Relaxed structures from a DFT study of interstitial O in amorphous In-Ga-Zn oxide (In:Ga:Zn = 1:2:1)

They can include metastable forms and reference structures, such as a clean host or a free molecule. Learned potentials proposed many of the starting structures, and made any amorphous part.

A periodic cell (Ga36In18O100Zn18), relaxed in r2SCAN:
172
Lattice="12.8074 0 0 0 12.8074 0 0 0 12.8074" pbc="T T T"
O 10.038 0.135 0.111
Ga 12.595 8.239 0.176
O 4.211 8.596 0.202
O 8.447 2.629 0.293
Ga 1.821 5.523 0.256
Zn 6.017 9.579 0.397
Ga 8.281 12.27 0.503
O 11.381 9.609 0.641
O 5.615 11.495 0.63
O 2.61 1.854 0.729
O 7.019 6.606 0.695
O 8.486 10.416 0.679
O 0.339 12.568 0.729
In 4.864 6.508 0.841
Ga 11.079 5.352 0.874
O 5.544 1.712 1.179
Zn 11.768 1.224 1.298
O 1.126 9.182 1.338
O 11.689 7.034 1.37
O 12.424 4.184 1.457
Ga 1.959 0.372 1.594
In 4.065 3.131 1.606
O 2.886 6.437 1.56
O 0.849 4.91 1.779
O 9.558 4.948 1.811
Ga 9.072 3.147 1.925
O 5.29 4.769 2.023
In 12.464 10.757 1.965
O 7.826 0.074 2.149
Zn 8.213 6.336 2.097
O 6.593 8.972 2.169
Ga 8.311 9.545 2.335
In 5.665 12.659 2.425
O 10.587 2.287 2.538
O 3.421 12.614 2.605
O 9.21 7.937 2.672
In 2.397 8.05 2.701
O 0.685 1.257 2.83
O 11.23 12.338 2.751
Ga 11.023 7.792 2.918
O 7.85 2.951 3.247
Zn 9.386 12.597 3.286
O 3.359 9.742 3.356
O 3.193 2.878 3.5
O 11.649 9.396 3.514
Zn 0.5 5.577 3.571
O 4.617 7.143 3.602
O 0.952 11.49 3.567
Ga 5.577 5.485 3.656
O 9.024 10.585 3.734
Ga 1.428 2.572 3.894
O 7.41 5.79 3.878
In 5.321 9.107 3.856
Ga 2.76 11.411 3.862
O 6.187 11.049 3.976
Ga 11.319 2.957 4.089
Ga 12.487 12.78 4.063
O 5.728 1.021 4.244
O 0.139 3.818 4.246
O 11.725 6.612 4.192
O 1.716 6.869 4.44
Ga 7.408 1.675 4.52
Zn 8.288 4.215 4.666
O 8.844 0.611 4.989
O 11.775 1.407 5.015
O 10.184 4.15 4.99
Ga 10.718 10.072 4.958
O 4.707 4.83 5.117
Zn 3.468 6.317 5.101
Ga 7.763 10.409 5.138
In 3.976 1.748 5.166
O 6.977 8.656 5.225
Zn 7.953 7.014 5.257
O 3.573 12.293 5.317
O 1.835 1.757 5.507
Ga 10.882 5.72 5.609
O 11.667 11.574 5.565
Zn 5.271 11.525 5.671
O 7.172 3.062 5.828
O 1.481 9.411 5.946
O 9.632 6.95 6.14
In 0.439 7.543 6.145
O 4.574 9.569 6.069
O 9.29 9.843 6.146
O 11.669 8.968 6.398
In 10.482 0.609 6.486
O 6.965 11.376 6.493
O 12.317 5.684 6.731
O 3.93 7.151 6.827
Ga 0.119 10.517 6.757
O 1.211 12.011 6.832
Ga 0.946 1.024 6.94
In 5.663 4.334 6.938
O 6.861 6.171 6.87
Ga 2.984 8.866 6.935
O 4.482 2.57 6.989
In 5.95 8.146 7.087
Zn 3.06 11.801 7.145
Ga 9.862 8.47 7.256
O 9.649 2.294 7.604
Zn 7.713 2.405 7.551
O 12.138 1.118 7.75
O 1.694 7.607 7.942
Ga 7.795 11.982 7.947
O 1.847 4.773 7.99
O 9.593 12.188 7.955
Zn 3.03 3.26 8.125
O 7.997 8.071 8.224
O 2.025 1.582 8.316
Ga 3.05 6.219 8.281
O 3.076 10.154 8.286
O 4.633 12.269 8.259
Ga 0.079 4.951 8.373
Ga 7.985 6.064 8.415
O 7.272 4.079 8.494
O 4.483 4.983 8.575
O 7.382 0.858 8.719
O 9.776 5.623 8.674
O 0.096 10.172 8.685
Zn 10.156 3.732 8.77
O 5.286 8.791 8.921
O 10.375 8.691 9.008
Zn 9.393 1.026 9.127
Ga 4.997 10.627 9.095
O 7.01 11.037 9.385
In 3.503 0.782 9.52
O 12.043 3.572 9.468
O 12.473 6.258 9.538
Ga 1.749 10.453 9.532
Zn 12.527 1.496 9.556
In 8.156 9.303 9.98
Ga 11.567 9.842 9.981
O 3.108 6.653 10.12
O 2.103 12.111 10.147
O 3.463 2.881 10.159
Zn 6.553 0.066 10.309
Ga 7.574 3.973 10.342
O 7.648 5.843 10.323
In 10.592 6.825 10.286
In 1.138 7.44 10.291
O 9.105 2.971 10.404
O 10.673 0.849 10.488
In 4.481 4.677 10.71
In 4.455 8.267 10.848
O 9.885 10.576 10.788
O 2.067 9.236 10.876
O 4.534 10.492 10.872
O 4.836 0.486 11.099
O 12.018 8.4 11.107
O 12.393 11.313 11.13
O 0.74 1.33 11.162
O 6.212 3.355 11.387
Ga 12.025 3.939 11.384
O 9.09 7.843 11.445
O 6.654 8.759 11.442
Ga 10.773 12.088 11.451
O 5.319 6.39 11.561
O 0.942 4.4 11.721
Ga 7.278 6.998 11.746
Ga 1.056 12.369 11.715
In 2.139 2.737 11.757
O 10.909 5.357 11.841
O 7.554 0.486 11.911
Ga 9.748 1.94 11.886
Ga 4.359 11.846 12.136
O 1.071 7.043 12.36
O 11.313 2.646 12.526
Zn 9.788 9.341 12.478
Ga 6.702 2.043 12.644
O 3.409 4.426 12.66
Zn 2.533 9.654 12.795
O 2.608 11.7 12.788

A periodic cell (Ga36In18O100Zn18), relaxed in HSE06:
172
Lattice="12.8074 0 0 0 12.8074 0 0 0 12.8074" pbc="T T T"
O 10.04 0.138 0.09
Ga 12.6 8.246 0.175
O 4.212 8.575 0.175
O 8.458 2.61 0.292
Ga 1.822 5.531 0.264
Zn 5.995 9.569 0.402
Ga 8.293 12.271 0.501
O 11.407 9.634 0.626
O 5.59 11.485 0.638
O 2.614 1.862 0.738
O 6.999 6.603 0.691
O 8.501 10.422 0.679
O 0.35 12.568 0.735
In 4.851 6.479 0.814
Ga 11.066 5.376 0.862
O 5.549 1.717 1.178
Zn 11.758 1.203 1.304
O 1.133 9.171 1.35
O 11.66 7.059 1.35
O 12.421 4.236 1.454
Ga 1.96 0.379 1.597
In 4.074 3.122 1.617
O 2.891 6.459 1.552
O 0.815 4.954 1.771
O 9.541 4.952 1.775
Ga 9.083 3.15 1.916
O 5.266 4.776 2.037
In 12.471 10.753 1.972
O 7.823 0.055 2.144
Zn 8.2 6.343 2.098
O 6.594 8.981 2.171
Ga 8.308 9.555 2.331
In 5.667 12.655 2.419
O 10.604 2.307 2.528
O 9.206 7.946 2.65
O 3.42 12.597 2.592
In 2.4 8.05 2.709
O 11.231 12.334 2.749
O 0.697 1.245 2.845
Ga 11.011 7.796 2.911
O 7.868 2.945 3.24
Zn 9.377 12.583 3.301
O 3.36 9.73 3.37
O 3.202 2.855 3.503
O 11.626 9.401 3.506
Zn 0.5 5.575 3.589
O 4.619 7.153 3.62
O 0.953 11.483 3.567
Ga 5.574 5.499 3.66
O 9.01 10.58 3.741
Ga 1.439 2.554 3.909
O 7.408 5.791 3.888
In 5.325 9.106 3.85
Ga 2.763 11.406 3.855
O 6.18 11.037 3.974
Ga 11.33 2.956 4.086
Ga 12.485 12.772 4.061
O 5.731 1.024 4.228
O 0.154 3.804 4.236
O 11.709 6.61 4.173
O 1.713 6.881 4.443
Ga 7.406 1.679 4.515
Zn 8.296 4.207 4.658
O 8.852 0.635 4.988
O 11.771 1.4 5.005
O 10.199 4.157 4.977
Ga 10.726 10.067 4.967
O 4.718 4.853 5.127
Zn 3.475 6.338 5.114
Ga 7.762 10.394 5.144
In 3.985 1.737 5.167
O 6.962 8.654 5.24
Zn 7.935 7.008 5.283
O 3.578 12.285 5.312
O 1.847 1.747 5.515
Ga 10.886 5.729 5.599
O 11.673 11.568 5.565
Zn 5.273 11.499 5.668
O 7.174 3.064 5.824
O 1.483 9.41 5.963
O 9.628 6.939 6.149
O 4.571 9.564 6.088
O 9.294 9.821 6.139
In 0.447 7.551 6.157
O 11.676 8.961 6.391
In 10.489 0.633 6.486
O 6.979 11.389 6.48
O 12.318 5.699 6.726
O 3.931 7.153 6.849
Ga 0.121 10.519 6.757
O 1.21 12.011 6.847
In 5.661 4.342 6.94
O 6.849 6.182 6.898
Ga 0.96 1.021 6.952
O 4.486 2.59 6.963
Ga 2.98 8.862 6.953
In 5.939 8.147 7.095
Zn 3.061 11.788 7.14
Ga 9.867 8.461 7.256
Zn 7.718 2.414 7.55
O 9.654 2.305 7.606
O 12.149 1.137 7.743
O 1.692 7.599 7.933
Ga 7.796 11.981 7.943
O 9.59 12.206 7.928
O 1.848 4.775 7.999
Zn 3.042 3.26 8.135
O 7.997 8.073 8.239
O 2.057 1.574 8.308
Ga 3.05 6.216 8.291
O 3.067 10.148 8.298
O 4.621 12.259 8.272
Ga 0.085 4.971 8.37
Ga 7.982 6.076 8.432
O 7.266 4.082 8.494
O 4.472 4.963 8.591
O 7.385 0.853 8.713
O 9.767 5.632 8.696
O 0.083 10.181 8.681
Zn 10.155 3.741 8.785
O 5.287 8.796 8.92
O 10.383 8.684 9.001
Zn 9.391 1.027 9.113
Ga 4.983 10.623 9.102
O 7.02 11.029 9.377
In 3.49 0.766 9.535
O 12.049 3.595 9.469
O 12.483 6.273 9.538
Ga 1.732 10.456 9.53
Zn 12.513 1.51 9.562
In 8.151 9.297 9.983
Ga 11.567 9.836 9.979
O 3.11 6.688 10.112
O 2.097 12.106 10.146
O 3.46 2.866 10.185
Zn 6.554 0.06 10.304
Ga 7.572 3.971 10.338
O 7.637 5.836 10.33
In 10.6 6.836 10.284
In 1.142 7.441 10.302
O 9.1 2.972 10.406
O 10.665 0.852 10.479
In 4.488 4.647 10.719
In 4.481 8.251 10.842
O 9.888 10.574 10.776
O 2.015 9.248 10.878
O 4.529 10.471 10.875
O 4.829 0.458 11.087
O 12.008 8.401 11.109
O 12.388 11.326 11.118
O 0.76 1.327 11.155
O 6.221 3.343 11.386
Ga 12.035 3.957 11.383
O 9.09 7.848 11.435
O 6.656 8.743 11.436
Ga 10.77 12.09 11.432
O 5.312 6.365 11.551
O 0.952 4.396 11.735
Ga 7.283 6.992 11.749
Ga 1.055 12.367 11.716
In 2.135 2.736 11.773
O 10.917 5.368 11.83
O 7.536 0.471 11.922
Ga 9.764 1.951 11.879
Ga 4.351 11.831 12.133
O 1.065 7.042 12.359
O 11.327 2.652 12.504
Zn 9.804 9.348 12.473
Ga 6.712 2.036 12.647
O 3.411 4.43 12.671
Zn 2.53 9.64 12.781
O 2.603 11.692 12.776

A periodic cell (Ga36In18O100Zn18, charge -1, net moment 1 μB), relaxed in r2SCAN:
172
Lattice="12.8074 0 0 0 12.8074 0 0 0 12.8074" pbc="T T T"
Ga 6.943 1.922 0.125
O 11.404 2.497 0.073
O 2.705 11.664 0.124
O 4.025 8.383 0.243
Ga 1.288 5.666 0.332
O 11.463 10.112 0.265
O 10.054 12.672 0.256
O 8.646 2.522 0.491
Zn 5.853 9.395 0.46
Ga 8.263 12.058 0.529
In 4.707 6.104 0.588
O 6.888 6.531 0.696
O 8.475 10.209 0.707
O 5.648 11.376 0.74
O 2.641 1.817 0.809
Ga 11.053 5.666 0.812
O 11.138 7.571 0.928
O 0.438 12.617 0.874
O 1.062 9.187 1.232
O 5.645 1.566 1.3
O 2.692 6.136 1.433
O 12.723 5.357 1.537
Zn 11.919 1.271 1.625
In 4.196 2.989 1.619
Ga 2.032 0.39 1.793
O 9.614 5.078 1.782
Ga 9.264 3.255 2.047
O 5.289 4.704 2.047
In 12.508 10.86 1.985
Zn 8.092 6.317 2.107
O 7.834 12.738 2.171
O 6.41 8.987 2.294
In 2.596 7.999 2.405
Ga 8.122 9.532 2.406
In 5.691 12.517 2.58
O 10.734 2.44 2.776
O 9.013 7.942 2.784
Ga 10.837 7.912 2.75
O 3.46 12.572 2.788
O 11.333 12.483 2.911
O 0.773 1.273 3.044
Zn 9.438 12.655 3.247
O 7.965 3.04 3.319
O 11.43 9.538 3.311
Zn 0.412 5.721 3.37
O 3.295 9.692 3.373
O 3.26 2.845 3.477
O 4.499 7.127 3.538
Ga 5.524 5.507 3.639
O 0.957 11.472 3.611
O 8.838 10.63 3.762
Ga 1.503 2.72 3.941
O 7.351 5.814 3.897
O 11.587 6.709 3.888
In 5.193 9.088 4.049
Ga 2.746 11.334 4.021
O 0.178 3.96 4.094
O 5.771 1.1 4.237
O 1.723 6.943 4.226
O 6.01 11.037 4.195
Ga 11.383 3.059 4.369
Ga 12.607 12.784 4.362
Ga 7.444 1.73 4.547
Zn 8.283 4.303 4.798
Ga 10.479 10.167 4.774
O 8.895 0.663 4.951
O 10.209 4.292 5.109
O 4.672 4.782 5.073
Zn 3.405 6.308 5.09
In 3.996 1.738 5.164
Ga 7.582 10.482 5.235
O 11.877 1.527 5.316
Zn 7.872 7.042 5.305
Ga 10.945 5.925 5.445
O 6.843 8.662 5.433
O 11.351 11.613 5.509
O 3.48 12.354 5.474
O 1.875 2.179 5.648
O 7.261 3.033 5.933
In 0.66 7.846 5.892
O 1.474 9.762 5.902
O 9.627 7.022 6.064
O 9.19 9.844 6.119
O 11.694 9.074 6.174
O 4.457 9.604 6.211
Zn 5.084 11.527 6.23
O 0.683 12.464 6.257
O 12.457 6.132 6.432
In 10.344 0.472 6.528
O 6.981 11.622 6.541
Ga 12.784 10.719 6.649
O 7.041 5.939 6.811
O 4.097 6.981 6.765
Ga 0.489 1.798 6.869
In 5.668 4.303 6.888
O 4.533 2.525 7.008
Ga 10.091 8.521 7.009
Zn 2.421 12.412 7.119
Ga 2.915 9.27 7.203
O 12.421 3.458 7.259
In 5.86 8.004 7.276
O 9.747 2.132 7.721
Zn 7.833 2.385 7.662
O 2.103 4.876 7.735
Ga 0.284 5.056 7.835
O 1.829 7.808 7.796
O 12.123 0.776 7.994
Zn 2.946 3.152 7.962
O 2.038 1.335 8.086
Ga 7.749 11.953 8.136
O 9.562 12.111 8.1
O 2.466 10.77 8.162
Ga 3.256 6.248 8.259
O 4.784 12.211 8.319
Zn 10.732 3.628 8.453
Ga 7.968 5.803 8.515
O 4.723 5.061 8.623
O 9.817 5.407 8.631
O 12.594 10.403 8.55
O 7.293 3.943 8.704
O 7.444 7.653 8.675
O 10.111 8.561 8.814
O 4.686 8.941 8.805
O 7.433 0.853 8.855
Zn 9.569 0.915 9.349
O 12.572 6.075 9.293
Ga 5.117 10.699 9.307
O 7.038 10.721 9.316
In 3.556 0.716 9.467
Ga 11.287 9.749 9.686
Ga 1.37 10.733 9.679
Zn 12.485 1.292 9.824
O 11.988 3.174 9.883
O 3.482 2.811 9.961
O 3.049 6.721 10.046
In 8.156 9.115 10.032
In 1.099 7.473 10.074
In 10.644 6.577 10.202
O 2.263 12.193 10.344
Zn 6.483 0.822 10.464
Ga 7.92 3.716 10.481
O 9.255 2.529 10.606
In 4.863 4.344 10.581
O 7.945 5.545 10.588
O 10.851 0.494 10.745
O 1.94 9.306 10.739
In 4.427 8.182 10.825
O 11.94 8.385 10.808
O 9.941 10.455 10.78
O 4.584 10.43 11.042
O 12.764 11.333 11.097
O 4.762 0.525 11.197
O 0.886 1.41 11.311
O 6.449 2.942 11.349
O 5.367 6.248 11.375
O 9.126 7.715 11.408
O 6.582 8.605 11.485
Ga 12.084 3.681 11.611
Ga 7.268 6.838 11.745
In 2.386 2.757 11.778
O 11.047 5.245 11.843
Ga 11.038 11.687 11.762
Ga 1.235 12.484 11.904
O 7.57 0.374 12.036
O 1.006 4.274 11.99
Ga 9.944 1.611 12.117
O 0.884 7.156 12.194
Ga 4.442 11.855 12.241
O 3.905 4.123 12.524
Zn 9.792 9.119 12.569
Zn 2.481 9.692 12.62
Ga 12.547 8.521 12.718

A periodic cell (Ga36In18O100Zn18, charge -1, net moment 1 μB), relaxed in HSE06:
172
Lattice="12.8074 0 0 0 12.8074 0 0 0 12.8074" pbc="T T T"
O 11.433 2.485 0.078
O 2.717 11.611 0.114
Ga 6.97 1.932 0.168
O 4.071 8.352 0.159
O 10.064 12.673 0.248
O 11.486 10.11 0.27
Ga 1.288 5.676 0.353
Zn 5.85 9.41 0.414
Ga 8.279 12.069 0.528
O 8.662 2.53 0.557
In 4.704 6.113 0.56
O 6.885 6.537 0.688
O 8.469 10.224 0.679
O 2.664 1.82 0.827
Ga 11.062 5.668 0.834
O 5.637 11.387 0.752
O 11.161 7.562 0.939
O 0.469 12.612 0.895
O 1.075 9.167 1.244
O 5.653 1.596 1.321
O 2.697 6.185 1.421
In 4.2 3.003 1.63
O 12.733 5.359 1.556
Zn 11.918 1.295 1.653
Ga 2.015 0.431 1.83
O 9.615 5.092 1.784
O 5.254 4.733 2.031
In 12.52 10.874 1.986
Ga 9.23 3.293 2.126
Zn 8.091 6.328 2.112
O 7.829 12.749 2.159
O 6.416 9.001 2.254
Ga 8.128 9.538 2.369
In 2.552 7.993 2.463
In 5.688 12.532 2.567
Ga 10.841 7.932 2.742
O 10.718 2.468 2.799
O 9.024 7.967 2.75
O 3.449 12.57 2.776
O 11.334 12.495 2.91
O 0.75 1.302 3.049
Zn 9.433 12.673 3.234
O 11.427 9.559 3.304
O 7.972 3.113 3.434
Zn 0.393 5.719 3.398
O 3.281 9.69 3.389
O 3.241 2.835 3.472
Ga 5.532 5.53 3.616
O 4.487 7.149 3.55
O 0.951 11.506 3.612
O 8.819 10.637 3.731
O 7.33 5.86 3.875
O 11.592 6.744 3.897
Ga 1.49 2.731 3.954
In 5.203 9.101 3.984
Ga 2.739 11.347 4.008
O 0.168 3.963 4.121
O 5.755 1.095 4.214
O 1.728 6.943 4.247
O 5.997 11.034 4.178
Ga 11.357 3.084 4.392
Ga 12.586 12.796 4.378
Ga 7.423 1.736 4.558
Ga 10.458 10.197 4.744
O 8.863 0.642 4.937
Zn 8.201 4.349 5.033
O 4.682 4.761 5.026
In 3.997 1.747 5.148
O 10.195 4.318 5.131
Zn 3.444 6.322 5.112
Ga 7.564 10.507 5.204
O 11.846 1.546 5.328
Zn 7.841 7.057 5.317
Ga 10.926 5.949 5.444
O 6.808 8.676 5.429
O 11.317 11.632 5.497
O 3.469 12.355 5.471
O 1.865 2.146 5.636
In 0.632 7.863 5.864
O 1.405 9.796 5.869
O 7.192 2.903 6.002
O 9.626 7.073 6.032
O 9.168 9.865 6.077
O 11.679 9.101 6.175
O 4.405 9.602 6.217
Zn 5.057 11.54 6.262
O 0.616 12.496 6.285
O 12.444 6.156 6.426
In 10.294 0.491 6.497
O 6.956 11.598 6.546
O 7.34 5.586 6.635
Ga 12.738 10.747 6.656
O 4.316 6.819 6.776
Ga 0.487 1.825 6.864
In 5.635 4.303 6.855
O 4.494 2.538 6.978
Ga 10.074 8.559 6.978
Ga 2.818 9.362 7.139
Zn 2.374 12.465 7.089
O 12.448 3.474 7.28
In 5.792 8.179 7.258
O 1.938 7.78 7.636
O 9.745 2.118 7.744
Zn 7.808 2.356 7.725
O 2.118 4.895 7.719
Ga 0.304 5.087 7.813
O 12.101 0.797 7.999
Zn 2.964 3.168 8.009
O 2.015 1.354 8.104
O 2.382 10.814 8.133
Ga 7.758 11.927 8.128
O 9.559 12.119 8.065
Ga 3.304 6.241 8.231
O 4.769 12.194 8.346
Ga 8.026 5.706 8.427
Zn 10.766 3.603 8.463
O 7.392 7.528 8.515
O 4.704 4.961 8.632
O 9.866 5.401 8.639
O 12.555 10.399 8.557
O 7.309 3.923 8.774
O 10.043 8.6 8.782
O 4.704 8.978 8.843
O 7.439 0.799 8.895
O 12.597 6.113 9.273
O 7.065 10.638 9.255
Zn 9.568 0.897 9.363
Ga 5.147 10.716 9.354
In 3.528 0.697 9.48
Ga 11.257 9.723 9.683
Ga 1.332 10.741 9.685
Zn 12.501 1.303 9.895
O 11.998 3.181 9.916
In 8.121 8.982 9.921
O 3.486 2.777 9.992
O 3.066 6.764 9.991
In 1.112 7.453 10.112
In 10.655 6.545 10.226
O 2.287 12.155 10.355
Zn 6.49 0.846 10.507
Ga 7.949 3.725 10.533
In 4.888 4.289 10.59
O 8.03 5.541 10.62
O 10.859 0.504 10.75
O 9.248 2.507 10.653
O 1.898 9.299 10.718
In 4.48 8.147 10.803
O 11.92 8.365 10.8
O 9.969 10.476 10.784
O 4.643 10.416 11.08
O 12.784 11.36 11.108
O 4.759 0.503 11.186
O 0.958 1.383 11.335
O 6.471 2.944 11.386
O 5.383 6.195 11.355
O 9.144 7.731 11.357
O 6.604 8.546 11.413
Ga 12.099 3.687 11.632
Ga 7.281 6.796 11.745
Ga 11.059 11.702 11.748
In 2.396 2.763 11.806
O 11.073 5.249 11.866
Ga 1.277 12.462 11.931
O 1.019 4.276 12.021
O 7.572 0.393 12.067
Ga 9.957 1.618 12.149
O 0.875 7.155 12.201
Ga 4.437 11.853 12.248
O 3.907 4.121 12.524
Zn 9.784 9.184 12.48
Zn 2.498 9.646 12.601
Ga 12.537 8.518 12.732

A periodic cell (Ga36In18O100Zn18, charge -2), relaxed in r2SCAN:
172
Lattice="12.8074 0 0 0 12.8074 0 0 0 12.8074" pbc="T T T"
Ga 6.947 1.928 0.14
O 11.409 2.52 0.076
O 2.684 11.678 0.148
O 11.463 10.112 0.246
Ga 1.29 5.666 0.321
O 4.008 8.386 0.262
O 10.068 12.676 0.27
O 8.652 2.523 0.505
Zn 5.84 9.403 0.466
In 4.707 6.07 0.59
Ga 8.289 12.073 0.555
O 6.886 6.503 0.703
O 8.484 10.22 0.717
O 2.635 1.794 0.807
Ga 11.055 5.67 0.812
O 5.63 11.375 0.767
O 0.411 12.639 0.843
O 11.141 7.575 0.927
O 1.063 9.183 1.204
O 5.652 1.566 1.317
O 2.695 6.131 1.423
O 12.728 5.367 1.531
Zn 11.929 1.281 1.63
In 4.178 2.964 1.628
Ga 2.027 0.349 1.789
O 9.618 5.081 1.786
In 12.491 10.866 1.954
Ga 9.273 3.257 2.059
O 5.283 4.678 2.055
Zn 8.098 6.323 2.113
O 7.855 12.738 2.2
O 6.426 8.976 2.288
In 2.619 8.015 2.365
Ga 8.131 9.54 2.414
In 5.708 12.521 2.601
O 10.745 2.443 2.776
O 9.022 7.945 2.78
Ga 10.847 7.917 2.75
O 3.486 12.589 2.791
O 11.347 12.478 2.919
O 0.789 1.273 3.042
O 7.98 3.035 3.336
O 11.435 9.544 3.306
Zn 9.459 12.665 3.298
Zn 0.427 5.719 3.363
O 3.321 9.693 3.367
O 3.259 2.84 3.496
O 4.513 7.125 3.522
O 1.009 11.479 3.477
Ga 5.528 5.5 3.636
O 8.851 10.625 3.774
O 7.353 5.814 3.899
O 11.6 6.712 3.884
Ga 1.502 2.705 3.977
In 5.21 9.085 4.046
Ga 2.763 11.338 4.013
O 0.185 3.96 4.082
O 1.733 6.95 4.202
O 6.04 11.025 4.197
O 5.794 1.102 4.252
Ga 12.657 12.766 4.349
Ga 11.392 3.054 4.378
Ga 7.468 1.726 4.575
Zn 8.282 4.302 4.814
Ga 10.494 10.165 4.787
O 8.913 0.662 4.999
O 10.211 4.297 5.092
O 4.663 4.79 5.067
Zn 3.407 6.325 5.073
In 4.005 1.725 5.167
O 11.885 1.521 5.291
Zn 7.872 7.037 5.317
Ga 7.594 10.478 5.25
Ga 10.955 5.921 5.439
O 6.843 8.654 5.442
O 11.35 11.61 5.521
O 3.536 12.344 5.462
O 1.871 2.188 5.692
O 7.236 3.051 5.934
In 0.654 7.842 5.873
O 1.48 9.741 5.863
O 0.779 12.413 6.049
O 9.635 7.017 6.057
O 9.193 9.832 6.127
O 11.697 9.07 6.157
O 4.459 9.591 6.227
Zn 5.087 11.511 6.282
O 12.466 6.131 6.425
In 10.412 0.488 6.605
Ga 0.004 10.765 6.619
O 6.979 11.588 6.574
O 7.039 5.939 6.814
O 4.103 6.961 6.76
Ga 0.434 1.732 6.886
In 5.644 4.321 6.887
O 4.529 2.533 7.007
Ga 10.107 8.513 7.005
Zn 2.41 12.436 7.07
O 12.41 3.465 7.222
Ga 2.888 9.287 7.179
In 5.846 8.007 7.286
O 9.671 2.162 7.712
Zn 7.775 2.39 7.674
O 2.096 4.869 7.756
Ga 0.271 5.039 7.836
O 1.837 7.811 7.785
Zn 2.904 3.12 7.926
O 12.104 0.744 7.972
O 2.056 1.298 8.088
O 2.429 10.793 8.123
O 9.547 12.113 8.142
Ga 7.743 11.963 8.165
Ga 3.246 6.249 8.259
O 4.787 12.185 8.349
Zn 10.737 3.601 8.419
Ga 7.959 5.8 8.521
O 12.596 10.382 8.522
O 4.727 5.089 8.63
O 9.802 5.411 8.624
O 7.256 3.955 8.73
O 7.429 7.65 8.687
O 10.107 8.56 8.812
O 4.695 8.942 8.835
O 7.389 0.859 8.865
Zn 9.589 0.949 9.338
O 12.563 6.103 9.269
Ga 5.127 10.691 9.352
O 7.041 10.73 9.359
In 3.547 0.702 9.473
Ga 11.286 9.759 9.673
Ga 1.353 10.747 9.658
Zn 12.458 1.31 9.762
O 11.975 3.225 9.874
O 3.481 2.806 9.951
O 3.039 6.725 10.049
In 8.157 9.11 10.035
In 1.092 7.485 10.055
In 10.641 6.57 10.191
O 2.29 12.156 10.368
Zn 6.479 0.816 10.491
Ga 7.915 3.718 10.489
O 9.238 2.526 10.622
In 4.859 4.33 10.571
O 7.955 5.547 10.606
O 1.931 9.314 10.718
O 10.838 0.511 10.763
In 4.422 8.168 10.839
O 11.934 8.391 10.801
O 9.94 10.456 10.777
O 4.58 10.422 11.086
O 12.754 11.335 11.073
O 4.751 0.522 11.214
O 0.892 1.414 11.262
O 6.447 2.944 11.368
O 5.362 6.237 11.382
O 9.123 7.72 11.413
O 6.575 8.597 11.501
Ga 12.083 3.692 11.595
Ga 11.032 11.702 11.746
In 2.382 2.745 11.773
O 11.051 5.263 11.845
Ga 7.267 6.834 11.756
Ga 1.215 12.503 11.884
O 1.01 4.27 11.99
O 7.56 0.369 12.065
Ga 9.957 1.622 12.124
O 0.882 7.151 12.177
Ga 4.426 11.864 12.271
O 3.907 4.105 12.525
Zn 9.791 9.129 12.562
Zn 2.469 9.71 12.593
Ga 12.546 8.517 12.703
